Relaxed structures: Pnma BaI2(100) on C2/c BiVO4(010)

1 cell of BaI2(100) on 2 of BiVO4(010), with [010] along [001]; the film is strained by −3.3% and −4.3% in the plane and +4.2% along its normal. The learned potential PET-MAD placed the film on the substrate, for up to three pairs of terminations. DFT then relaxed up to 6 Å on each side of the interface, with the rest of the substrate held and the rest of the film rigid, and the same atoms of each slab alone.

The interface (10 Ba, 16 Bi, 20 I, 64 O and 16 V atoms), relaxed in r2SCAN+rVV10:
126
Lattice="5.1104 0 0 0.0033 10.2354 0 0 0 60.48" pbc="T T F"
O 2.406 1.825 7.242
O 2.408 6.943 7.242
O 0.123 3.327 7.271
O 0.125 8.445 7.271
V 1.275 2.559 8.197
Bi 3.843 5.098 8.229
V 1.276 7.677 8.197
Bi 3.845 10.215 8.229
O 0.452 1.229 9.083
O 2.111 3.873 9.095
O 0.453 6.346 9.083
O 2.112 8.99 9.095
O 3.075 1.259 10.04
O 4.592 3.86 10.041
O 3.077 6.377 10.04
O 4.594 8.977 10.041
Bi 1.28 0.001 10.943
V 3.83 2.558 10.94
Bi 1.282 5.119 10.943
V 3.832 7.675 10.94
O 5.068 1.871 11.88
O 2.597 3.245 11.885
O 5.07 6.989 11.88
O 2.599 8.363 11.885
O 2.556 0.724 12.972
O 0.001 4.394 12.972
O 2.557 5.841 12.972
O 0.003 9.512 12.972
V 3.833 0 13.888
Bi 1.278 2.559 13.893
V 3.834 5.118 13.888
Bi 1.28 7.677 13.893
O 4.546 1.271 14.809
O 3.121 3.847 14.809
O 4.548 6.388 14.809
O 3.123 8.965 14.809
O 1.991 1.271 15.877
O 0.566 3.847 15.877
O 1.992 6.388 15.877
O 0.568 8.965 15.877
V 1.278 0 16.799
Bi 3.834 2.559 16.794
V 1.279 5.118 16.799
Bi 3.835 7.677 16.794
O 0.001 0.724 17.715
O 2.556 4.394 17.715
O 0.002 5.841 17.715
O 2.558 9.512 17.715
O 2.555 1.835 18.754
O 0.001 3.282 18.754
O 2.557 6.953 18.754
O 0.003 8.4 18.754
Bi 3.833 0 19.675
V 1.278 2.559 19.67
Bi 3.834 5.118 19.675
V 1.28 7.676 19.67
O 0.565 1.288 20.592
O 1.992 3.83 20.592
O 0.567 6.406 20.592
O 1.993 8.947 20.592
O 3.12 1.288 21.659
O 4.547 3.829 21.659
O 3.122 6.406 21.659
O 4.548 8.947 21.659
Bi 1.278 0 22.576
V 3.834 2.559 22.581
Bi 1.279 5.118 22.576
V 3.835 7.677 22.581
O 0 1.835 23.497
O 2.557 3.282 23.497
O 0.002 6.953 23.497
O 2.558 8.4 23.497
O 2.544 0.688 24.574
O 5.042 4.425 24.589
O 2.627 5.826 24.566
O 5.11 9.529 24.575
Bi 1.238 2.521 25.496
Bi 1.328 7.697 25.516
V 3.83 10.223 25.477
V 3.823 5.122 25.551
O 4.527 1.253 26.412
O 3.016 3.792 26.374
O 4.656 6.451 26.407
O 3.159 8.968 26.446
O 2.229 6.314 27.241
O 0.358 3.849 27.276
O 1.94 1.336 27.55
O 0.64 8.785 27.605
V 1.286 5.102 28.115
Bi 3.769 2.584 28.26
Bi 3.957 7.579 28.277
V 1.239 0.001 28.488
O 2.346 4.283 29.096
O 0.2 5.979 29.051
O 5.02 0.602 29.329
O 2.372 9.761 29.599
I 4.4 3.393 31.267
Ba 4.111 0.12 31.849
I 4.042 7.084 31.755
Ba 1.713 4.873 33.21
I 1.621 1.365 33.698
I 1.611 7.613 35.134
I 4.219 4.165 35.541
I 4.182 0.158 36.529
Ba 1.626 2.109 37.579
Ba 4.182 7.227 37.57
I 1.628 5.275 38.62
I 1.63 9.379 39.608
I 4.181 2.534 40.169
I 4.181 6.641 41.163
Ba 1.627 4.689 42.212
Ba 4.184 9.807 42.2
I 1.624 1.523 43.25
I 1.627 7.654 44.246
I 4.182 4.264 44.804
I 4.182 0.158 45.794
Ba 1.626 2.109 46.844
Ba 4.182 7.227 46.836
I 1.628 5.275 47.885
I 1.628 9.434 48.915
I 4.183 2.536 49.595
I 4.177 6.631 50.375
Ba 1.625 4.651 51.324
Ba 4.181 9.784 51.69
I 1.623 1.658 53.003
I 1.621 7.767 53.228

The strained slab of Pnma BaI2(100) alone (10 Ba and 20 I atoms), relaxed in r2SCAN+rVV10:
30
Lattice="5.1104 0 0 0.0033 10.2354 0 0 0 35.84" pbc="T T F"
I 4.184 2.595 6.896
I 4.186 6.77 7.136
Ba 1.63 4.627 8.412
Ba 4.187 9.75 8.801
I 1.628 1.482 9.745
I 1.631 7.612 10.542
I 4.186 4.274 11.215
I 4.184 0.122 12.239
Ba 1.627 2.074 13.289
Ba 4.184 7.192 13.28
I 1.63 5.239 14.329
I 1.631 9.343 15.318
I 4.183 2.498 15.879
I 4.183 6.605 16.873
Ba 1.628 4.653 17.922
Ba 4.185 9.771 17.91
I 1.626 1.487 18.96
I 1.628 7.618 19.956
I 4.184 4.229 20.514
I 4.184 0.122 21.504
Ba 4.184 7.192 22.546
Ba 1.627 2.074 22.554
I 1.63 5.239 23.595
I 1.63 9.399 24.625
I 4.184 2.5 25.305
I 4.178 6.596 26.085
Ba 1.627 4.615 27.034
Ba 4.182 9.748 27.4
I 1.624 1.622 28.713
I 1.622 7.731 28.938

The interface (10 Ba, 16 Bi, 20 I, 64 O and 16 V atoms), relaxed in r2SCAN+rVV10:
126
Lattice="5.1104 0 0 0.0033 10.2354 0 0 0 60.48" pbc="T T F"
O 2.017 1.145 7.444
O 0.517 3.979 7.449
O 2.018 6.263 7.444
O 0.519 9.097 7.449
V 1.276 0.001 8.386
Bi 3.841 2.563 8.419
V 1.277 5.119 8.386
Bi 3.843 7.68 8.419
O 5.075 0.831 9.292
O 2.606 4.291 9.272
O 5.077 5.949 9.292
O 2.608 9.409 9.272
O 2.585 1.801 10.231
O 5.09 3.321 10.224
O 2.587 6.919 10.231
O 5.092 8.439 10.224
Bi 3.835 -0.001 11.129
V 1.279 2.558 11.127
Bi 3.837 5.117 11.129
V 1.281 7.675 11.127
O 0.594 1.327 12.073
O 1.96 3.794 12.067
O 0.595 6.445 12.073
O 1.961 8.912 12.067
O 3.12 1.288 13.175
O 4.547 3.829 13.175
O 3.122 6.406 13.175
O 4.548 8.947 13.175
Bi 1.278 0 14.091
V 3.834 2.559 14.096
Bi 1.279 5.118 14.091
V 3.835 7.677 14.096
O 0 1.835 15.012
O 2.557 3.282 15.012
O 0.002 6.953 15.012
O 2.558 8.4 15.012
O 2.556 0.724 16.051
O 0.001 4.394 16.051
O 2.557 5.841 16.051
O 0.003 9.512 16.051
V 3.833 0 16.967
Bi 1.278 2.559 16.972
V 3.834 5.118 16.967
Bi 1.28 7.677 16.972
O 4.546 1.271 17.889
O 3.121 3.847 17.889
O 4.548 6.388 17.889
O 3.123 8.965 17.889
O 1.991 1.271 18.957
O 0.566 3.847 18.957
O 1.992 6.388 18.957
O 0.568 8.965 18.957
V 1.278 0 19.879
Bi 3.834 2.559 19.873
V 1.279 5.118 19.879
Bi 3.835 7.677 19.873
O 0.001 0.724 20.795
O 2.556 4.394 20.795
O 0.002 5.841 20.795
O 2.558 9.512 20.795
O 2.555 1.835 21.833
O 0.001 3.282 21.833
O 2.557 6.953 21.833
O 0.003 8.4 21.833
V 1.278 2.559 22.749
V 1.28 7.676 22.749
Bi 3.833 0 22.754
Bi 3.834 5.118 22.754
O 0.565 1.288 23.671
O 1.992 3.83 23.671
O 0.567 6.406 23.671
O 1.993 8.947 23.671
O 3.139 1.336 24.709
O 3.128 6.38 24.721
O 4.561 3.868 24.792
O 4.502 8.936 24.773
V 3.811 7.643 25.646
V 3.848 2.556 25.658
Bi 1.27 5.106 25.687
Bi 1.287 10.222 25.709
O 0.022 1.865 26.546
O 5.107 6.956 26.548
O 2.477 8.344 26.535
O 2.563 3.308 26.598
O 2.66 0.732 27.451
O 0.229 9.602 27.734
O 0.233 4.392 27.778
O 2.762 5.939 27.77
Bi 1.453 2.586 28.436
Bi 1.328 7.699 28.44
V 3.799 10.147 28.506
V 3.933 5.044 28.695
O 3.116 8.734 29.141
O 3.09 3.719 29.35
O 3.975 0.973 29.744
O 4.546 5.943 29.946
I 0.772 9.014 31.304
I 0.833 2.837 31.616
Ba 3.384 0.759 32.616
Ba 0.491 5.919 32.795
I 3.144 7.807 33.91
I 3.255 3.725 34.718
I 0.674 0.363 35.352
I 0.647 6.449 36.368
Ba 0.644 3.283 37.409
Ba 3.201 8.4 37.418
I 3.201 1.33 38.459
I 3.202 5.435 39.447
I 0.646 8.825 40.009
I 0.643 2.697 41.002
Ba 0.646 5.863 42.039
Ba 3.199 0.745 42.051
I 3.2 7.814 43.089
I 3.199 3.709 44.085
I 0.644 0.32 44.643
I 0.647 6.449 45.634
Ba 0.644 3.283 46.675
Ba 3.201 8.4 46.684
I 3.201 1.33 47.724
I 3.201 5.49 48.754
I 0.648 8.827 49.435
I 0.639 2.687 50.215
Ba 3.197 0.707 51.163
Ba 0.643 5.84 51.529
I 3.199 7.949 52.842
I 3.193 3.822 53.068

The interface (10 Ba, 16 Bi, 20 I, 64 O and 16 V atoms), relaxed in r2SCAN+rVV10:
126
Lattice="5.1104 0 0 0.0033 10.2354 0 0 0 60.48" pbc="T T F"
O 2.406 1.825 6.743
O 2.408 6.943 6.743
O 0.123 3.327 6.772
O 0.125 8.445 6.772
V 1.275 2.559 7.699
Bi 3.843 5.098 7.73
V 1.276 7.677 7.699
Bi 3.845 10.215 7.73
O 0.452 1.229 8.585
O 2.111 3.873 8.596
O 0.453 6.346 8.585
O 2.112 8.99 8.596
O 3.075 1.259 9.541
O 4.592 3.86 9.542
O 3.077 6.377 9.541
O 4.594 8.977 9.542
Bi 1.28 0.001 10.445
V 3.83 2.558 10.441
Bi 1.282 5.119 10.445
V 3.832 7.675 10.441
O 5.068 1.871 11.381
O 2.597 3.245 11.386
O 5.07 6.989 11.381
O 2.599 8.363 11.386
O 2.556 0.724 12.473
O 0.001 4.394 12.473
O 2.557 5.841 12.473
O 0.003 9.512 12.473
V 3.833 0 13.389
Bi 1.278 2.559 13.394
V 3.834 5.118 13.389
Bi 1.28 7.677 13.394
O 4.546 1.271 14.311
O 3.121 3.847 14.311
O 4.548 6.388 14.311
O 3.123 8.965 14.311
O 1.991 1.271 15.379
O 0.566 3.847 15.379
O 1.992 6.388 15.379
O 0.568 8.965 15.379
V 1.278 0 16.3
Bi 3.834 2.559 16.295
V 1.279 5.118 16.3
Bi 3.835 7.677 16.295
O 0.001 0.724 17.216
O 2.556 4.394 17.216
O 0.002 5.841 17.216
O 2.558 9.512 17.216
O 2.555 1.835 18.255
O 0.001 3.282 18.255
O 2.557 6.953 18.255
O 0.003 8.4 18.255
Bi 3.833 0 19.176
V 1.278 2.559 19.171
Bi 3.834 5.118 19.176
V 1.28 7.676 19.171
O 0.565 1.288 20.093
O 1.992 3.83 20.093
O 0.567 6.406 20.093
O 1.993 8.947 20.093
O 3.12 1.288 21.161
O 4.547 3.829 21.161
O 3.122 6.406 21.161
O 4.548 8.947 21.161
Bi 1.278 0 22.077
V 3.834 2.559 22.082
Bi 1.279 5.118 22.077
V 3.835 7.677 22.082
O 0 1.835 22.999
O 2.557 3.282 22.999
O 0.002 6.953 22.999
O 2.558 8.4 22.999
O 2.596 0.682 24.11
O 5.097 4.419 24.084
O 2.6 5.806 24.084
O 5.059 9.547 24.052
V 3.854 0.008 25.032
Bi 1.279 2.574 25.037
V 3.849 5.122 25.012
Bi 1.271 7.683 25.008
O 4.582 1.333 25.893
O 3.099 3.838 25.936
O 4.572 6.411 25.923
O 3.054 8.937 25.932
O 0.399 9.016 26.746
O 0.503 3.839 26.916
O 2.051 6.543 26.938
O 2.096 1.348 26.952
Bi 3.777 7.763 27.715
V 1.259 10.21 27.744
Bi 3.804 2.638 27.776
V 1.322 5.141 27.82
O 0.095 0.625 28.707
O 2.58 4.419 28.677
O 2.35 9.283 28.651
O 0.233 5.773 28.867
I 2.623 1.681 30.809
I 5.097 8.566 31.423
Ba 0.058 1.579 32.952
Ba 2.543 7.113 33.021
I 2.601 3.916 33.918
I 2.593 9.991 34.937
I 0.023 6.633 35.568
I 0.036 2.516 36.494
Ba 2.59 4.467 37.544
Ba 0.036 9.585 37.535
I 2.593 7.632 38.585
I 2.591 1.501 39.573
I 0.035 4.891 40.135
I 0.035 8.999 41.128
Ba 0.035 1.929 42.165
Ba 2.591 7.047 42.177
I 2.589 3.88 43.215
I 2.591 10.012 44.211
I 0.036 6.622 44.769
I 0.036 2.516 45.76
Ba 2.59 4.467 46.81
Ba 0.036 9.585 46.801
I 2.593 7.632 47.851
I 2.594 1.469 48.721
I 0.037 4.908 49.389
I 0.035 8.98 50.521
Ba 0.041 2.003 51.157
Ba 2.596 6.672 51.566
I 2.597 3.323 52.898
I 0.04 6.677 53.756

The strained slab of Pnma BaI2(100) alone (10 Ba and 20 I atoms), relaxed in r2SCAN+rVV10:
30
Lattice="5.1104 0 0 0.0033 10.2354 0 0 0 38.4" pbc="T T F"
I 2.599 1.527 7.62
I 0.048 8.411 8.476
Ba 0.045 1.54 9.806
Ba 2.604 7.1 10.212
I 2.598 3.841 10.847
I 2.602 10.004 11.981
I 0.047 6.567 12.647
I 0.045 2.497 13.518
Ba 2.599 4.448 14.568
Ba 0.045 9.566 14.559
I 2.601 7.613 15.609
I 2.599 1.482 16.597
I 0.044 4.872 17.158
I 0.043 8.979 18.152
Ba 0.043 1.91 19.189
Ba 2.6 7.028 19.201
I 2.597 3.861 20.239
I 2.6 9.992 21.235
I 0.044 6.603 21.793
I 0.045 2.497 22.784
Ba 2.599 4.448 23.834
Ba 0.045 9.566 23.825
I 2.601 7.613 24.874
I 2.602 1.45 25.745
I 0.046 4.889 26.413
I 0.044 8.961 27.544
Ba 0.05 1.984 28.181
Ba 2.605 6.652 28.59
I 2.606 3.304 29.922
I 0.049 6.658 30.78
